Relaxed point defects in HoMo2SbO9 (C2/c)

Each is one defect in a periodic cell, named by the atoms that it adds and removes. Nearby atoms may have rearranged, and its site needn't be the most stable one. Unless it was free, the lattice is the bulk crystal's, which may come from another functional.

F in place of one O atom (FHo4Mo8O35Sb4, charge -1), loosely relaxed in r2SCAN:
52
Lattice="-6.4358 -7.0253 0.0144 -6.4358 7.0253 0.0144 5.9388 0 -8.8703" pbc="T T T"
Sb 1.009 0.266 -8.562
O -1.97 4.013 -8.364
O -3.333 1.347 -8.171
O 4.492 -0.227 -7.986
O -0.877 0.849 -7.963
Mo -5.108 2.123 -8.042
Mo -4.951 -2.551 -7.294
O -3.472 -3.423 -7.089
O 1.062 -1.062 -7.071
O -6.172 1.275 -6.85
O 0.213 3.387 -6.824
Ho -1.929 2.416 -6.681
O -4.051 3.244 -6.695
Ho -1.978 -5.264 -6.636
O -0.865 -3.248 -6.611
Mo 0.834 -2.772 -6.406
O -4.905 -1.112 -6.186
O 2.348 1.278 -5.86
O -8.28 -0.24 -5.256
O -3.05 0.834 -5.32
O -0.497 1.313 -5.133
O -1.912 3.975 -5.009
Sb -4.972 0.255 -4.722
O -5.427 4.357 -4.605
Mo 1.201 1.396 -4.533
O -1.694 -4.67 -4.409
Sb -1.906 -0.308 -4.165
Mo -8.066 -1.549 -4.142
O -6.303 -1.299 -3.722
O -4.926 -4.161 -3.601
O -3.773 -0.872 -3.546
O 1.306 -0.006 -3.496
O -9.285 -1.392 -2.865
O -1.794 1.027 -2.676
Mo -7.958 2.578 -2.674
Ho -4.998 4.965 -2.443
O -6.347 3.122 -2.293
O -7.22 -3.244 -2.237
O -2.681 -3.247 -2.154
Ho -4.944 -2.348 -2.135
O -3.557 3.166 -1.955
O -8.179 0.981 -1.854
O -0.595 -1.305 -1.66
Mo -1.935 2.567 -1.726
O -6.085 -0.741 -0.929
O -3.464 -1.15 -0.736
F -5.168 -6.086 -0.637
Mo -1.724 -1.468 -0.296
O -4.989 -3.486 -0.218
Sb -8.117 -0.172 -0.203
O -4.666 4.957 -0.123
O -8.077 -4.803 -0.036

F in place of one O atom (FHo4Mo8O35Sb4, atomic moments summing to 0.9 μB), loosely relaxed in r2SCAN:
52
Lattice="-6.4358 -7.0253 0.0144 -6.4358 7.0253 0.0144 5.9388 0 -8.8703" pbc="T T T"
O 1.284 4.793 -8.835
Sb 1.036 0.276 -8.598
Mo -5.088 1.779 -8.361
O -2.017 4.006 -8.272
O -3.277 1.249 -8.176
O 4.272 -0.205 -7.934
O -0.835 0.785 -7.929
O -6.271 1.188 -7.154
Mo -4.928 -2.63 -7.132
O 1.115 -1.12 -7.131
O -3.392 -3.399 -6.874
O -4.369 3.107 -6.804
Ho -1.965 2.374 -6.667
O 0.247 3.283 -6.663
Ho -2.005 -5.286 -6.625
O -0.656 -3.269 -6.432
Mo 0.938 -2.649 -6.199
O -4.959 -1.102 -6.164
O 2.28 1.203 -5.932
O -8.294 -0.215 -5.289
O -3.114 0.864 -5.303
O -0.588 1.297 -5.102
O -2.076 4.011 -5.05
Sb -5.033 0.274 -4.724
Mo 1.152 1.474 -4.606
O -5.191 4.679 -4.502
O -1.663 -4.704 -4.408
Mo -8.113 -1.525 -4.177
Sb -1.957 -0.243 -4.119
O -4.923 -4.024 -3.801
O -6.345 -1.296 -3.772
O -3.847 -0.794 -3.518
O 1.285 0.178 -3.454
O -9.247 -1.252 -2.846
Mo -7.877 2.663 -2.695
O -1.909 1.081 -2.628
O -6.305 3.365 -2.418
O -7.228 -3.229 -2.278
O -2.656 -3.204 -2.211
Ho -4.953 -2.355 -2.226
Ho -4.946 5.251 -2.185
O -3.563 3.328 -1.932
O -7.979 1.105 -1.778
Mo -1.981 2.646 -1.707
O -0.625 -1.213 -1.51
O -6.056 -0.776 -0.935
F -11.191 0.299 -0.795
O -3.54 -1.239 -0.726
O -4.945 -3.907 -0.579
Sb -8.024 -0.224 -0.27
Mo -1.809 -1.483 -0.226
O -8.105 -4.709 -0.008
